Relaxed surfaces of PbGe3Se4 (Pm)

Miller indices refer to the conventional cell with roughly a = 4.6 Å, b = 4.0 Å, c = 11.5 Å, beta = 90.0°. A slab's termination, or an adsorbate's site, needn't be the most stable one. Unless it was free, the lattice is the bulk crystal's, which may come from another functional.

A (10-2) slab (9 Ge, 3 Pb and 12 Se atoms), relaxed in r2SCAN+rVV10 with the first 8 atoms held:
24
Lattice="3.9859 0 0 0 14.306 0 0 0 23.411" pbc="T T F"
Se 0 2.057 10.701
Se 1.993 13.209 10.823
Ge 0 5.181 11.182
Ge 1.993 8.794 11.151
Ge 1.993 1.103 12.13
Pb 0 11.537 12.1
Se 0 7.596 12.35
Se 1.993 4.402 12.71
Se 1.993 1.852 7.071
Se 0 4.869 7.17
Ge 0 7.318 7.765
Pb 0 0.394 8.403
Ge 1.993 3.866 8.526
Ge 1.993 11.966 8.521
Se 0 10.463 9.029
Se 1.993 7.011 9.408
Se 0 13.775 13.98
Se 1.993 10.488 14.425
Ge 0 2.541 14.694
Ge 1.993 5.935 14.668
Pb 0 8.695 15.086
Ge 1.993 13.588 15.622
Se 0 4.843 15.869
Se 1.993 1.804 16.166

A (10-2) slab (15 Ge, 5 Pb and 20 Se atoms), relaxed in r2SCAN+rVV10 with the first 16 atoms held:
40
Lattice="3.9859 0 0 0 14.306 0 0 0 30.3922" pbc="T T F"
Ge 1.993 1.103 12.13
Pb 0 11.537 12.1
Se 0 7.596 12.35
Se 1.993 4.402 12.71
Se 0 13.612 14.191
Se 1.993 10.458 14.314
Ge 1.993 6.043 14.642
Ge 0 2.43 14.673
Pb 0 8.786 15.59
Ge 1.993 12.658 15.621
Se 0 4.845 15.84
Se 1.993 1.651 16.201
Se 0 10.86 17.682
Se 1.993 7.706 17.805
Ge 1.993 3.291 18.132
Ge 0 13.984 18.163
Se 1.993 1.833 7.111
Se 0 4.844 7.173
Ge 0 7.307 7.742
Pb 0 0.371 8.428
Ge 1.993 3.874 8.544
Ge 1.993 11.959 8.511
Se 0 10.459 8.992
Se 1.993 7.005 9.377
Se 0 2.033 10.757
Se 1.993 13.178 10.843
Ge 1.993 8.77 11.144
Ge 0 5.22 11.224
Ge 1.993 9.92 19.081
Pb 0 6.084 19.167
Se 0 2.095 19.279
Se 1.993 13.24 19.636
Se 0 8.267 21.033
Se 1.993 4.961 21.415
Ge 1.993 0.423 21.633
Ge 0 11.278 21.642
Pb 0 3.153 22.042
Ge 1.993 8.065 22.669
Se 0 13.617 22.8
Se 1.993 10.597 23.146
